Relaxed structures: P-4m2 AlInAs2(100) [zincblende (110)] on Fm-3m SrF2(110)

1 cell of AlInAs2(100) on 1 of SrF2(110), with [010] along [1-10]; the film is strained by −1.4% and −2.1% in the plane and +1.4% along its normal. The learned potential PET-MAD placed the film on the substrate, for up to three pairs of terminations. DFT then relaxed up to 6 Å on each side of the interface, with the rest of the substrate held and the rest of the film rigid, and the same atoms of each slab alone.

The interface (6 Al, 12 As, 18 F, 6 In and 9 Sr atoms), relaxed in r2SCAN+rVV10:
51
Lattice="4.0827 0 0 0 5.7739 0 0 0 56" pbc="T T F"
F 2.042 1.354 7.024
F 2.042 4.419 7.017
Sr 0 0 7.152
Sr 2.04 2.887 8.976
F 0.001 1.447 9.064
F 0.001 4.326 9.062
Sr 4.082 0 11.101
F 2.042 1.446 11.066
F 2.042 4.326 11.065
F 0 1.444 13.122
Sr 2.041 2.887 13.122
F 0 4.33 13.122
Sr 0 0 15.163
F 2.041 1.444 15.163
F 2.041 4.33 15.163
F 0 1.444 17.205
Sr 2.041 2.887 17.205
F 0 4.33 17.205
F 2.041 4.334 19.21
F 2.041 1.439 19.273
Sr 4.082 5.766 19.261
F 4.082 4.236 21.144
Sr 2.041 2.917 21.249
F 0 1.409 21.476
F 2.041 4.674 22.809
Sr 4.082 5.635 23.41
F 2.04 1.034 24.409
As 4.082 3.333 25.491
Al 2.04 2.071 25.87
In 4.081 4.738 27.713
As 2.04 0.577 27.805
Al 2.039 1.877 29.886
As 4.081 3.227 29.852
As 2.039 0.584 31.973
In 4.079 4.755 31.971
Al 2.04 1.872 34.071
As 4.082 3.208 34.07
As 2.039 0.584 36.169
In 4.079 4.755 36.167
Al 2.04 1.872 38.267
As 4.082 3.208 38.266
As 2.039 0.584 40.365
In 4.079 4.755 40.364
Al 2.04 1.872 42.463
As 4.082 3.208 42.462
In 0 4.775 44.528
As 2.043 0.612 44.576
As 0.004 3.217 46.642
Al 2.045 1.873 46.726
In 4.08 5.197 48.286
As 2.04 0.821 48.949

The strained slab of P-4m2 AlInAs2(100) [zincblende (110)] alone (6 Al, 12 As and 6 In atoms), relaxed in r2SCAN+rVV10:
24
Lattice="4.0827 0 0 0 5.7739 0 0 0 38.4" pbc="T T F"
As 4.078 3.371 7.389
Al 2.036 2.29 8.175
In 4.079 4.726 9.67
As 2.038 0.56 9.876
Al 2.037 1.894 11.949
As 4.078 3.254 11.871
As 2.036 0.588 14.016
In 4.077 4.76 14.014
Al 2.038 1.876 16.114
As 4.08 3.212 16.113
As 2.036 0.588 18.212
In 4.077 4.76 18.211
Al 2.038 1.876 20.31
As 4.08 3.212 20.309
As 2.036 0.588 22.408
In 4.077 4.76 22.407
Al 2.038 1.876 24.506
As 4.08 3.212 24.505
As 2.04 0.616 26.619
In 4.081 4.779 26.571
As 0.001 3.222 28.685
Al 2.043 1.878 28.77
In 4.077 5.202 30.329
As 2.038 0.825 30.992

The interface (6 Al, 12 As, 18 F, 6 In and 9 Sr atoms), relaxed in r2SCAN+rVV10:
51
Lattice="4.0827 0 0 0 5.7739 0 0 0 56" pbc="T T F"
F 2.042 1.354 6.931
F 2.042 4.419 6.924
Sr 0 0 7.059
Sr 2.04 2.887 8.883
F 0.001 1.447 8.971
F 0.001 4.326 8.97
Sr 4.082 0 11.008
F 2.042 1.446 10.974
F 2.042 4.326 10.972
F 0 1.444 13.029
Sr 2.041 2.887 13.029
F 0 4.33 13.029
Sr 0 0 15.071
F 2.041 1.444 15.071
F 2.041 4.33 15.071
F 0 1.444 17.112
Sr 2.041 2.887 17.112
F 0 4.33 17.112
F 2.04 4.327 19.141
Sr 4.081 5.771 19.147
F 2.04 1.443 19.175
F 4.08 4.302 21.108
Sr 2.038 2.909 21.213
F 4.08 1.448 21.259
F 2.038 4.56 22.905
Sr 4.08 5.735 23.175
F 2.036 1.432 23.684
As 4.075 3.757 25.587
In 2.034 2.266 25.806
As 2.032 0.459 27.684
Al 4.074 4.869 27.74
In 2.031 2.006 29.805
As 4.072 3.612 29.847
As 2.03 0.478 31.924
Al 4.071 4.916 31.925
In 2.027 2.026 34.022
As 4.069 3.628 34.024
As 2.03 0.478 36.121
Al 4.071 4.916 36.122
In 2.027 2.026 38.218
As 4.069 3.628 38.22
As 2.03 0.478 40.317
Al 4.071 4.916 40.318
In 2.027 2.026 42.415
As 4.069 3.628 42.416
As 2.03 0.514 44.547
Al 4.071 4.937 44.482
As 4.075 3.604 46.545
In 2.034 1.994 46.747
Al 4.065 5.323 48.25
As 2.026 0.629 49.022

The strained slab of P-4m2 AlInAs2(100) [zincblende (110)] alone (6 Al, 12 As and 6 In atoms), relaxed in r2SCAN+rVV10:
24
Lattice="4.0827 0 0 0 5.7739 0 0 0 38.4" pbc="T T F"
As 4.063 3.871 7.397
In 2.022 2.472 8.05
Al 4.065 4.919 9.624
As 2.024 0.502 9.705
In 2.023 2.058 11.819
As 4.064 3.668 11.781
As 2.022 0.496 13.894
Al 4.063 4.933 13.895
In 2.019 2.043 15.992
As 4.062 3.645 15.993
As 2.022 0.496 18.09
Al 4.063 4.933 18.091
In 2.019 2.043 20.188
As 4.062 3.645 20.189
As 2.022 0.496 22.286
Al 4.063 4.933 22.287
In 2.019 2.043 24.384
As 4.062 3.645 24.385
As 2.022 0.532 26.517
Al 4.063 4.954 26.451
As 4.067 3.621 28.515
In 2.027 2.011 28.717
Al 4.058 5.34 30.219
As 2.019 0.646 30.992
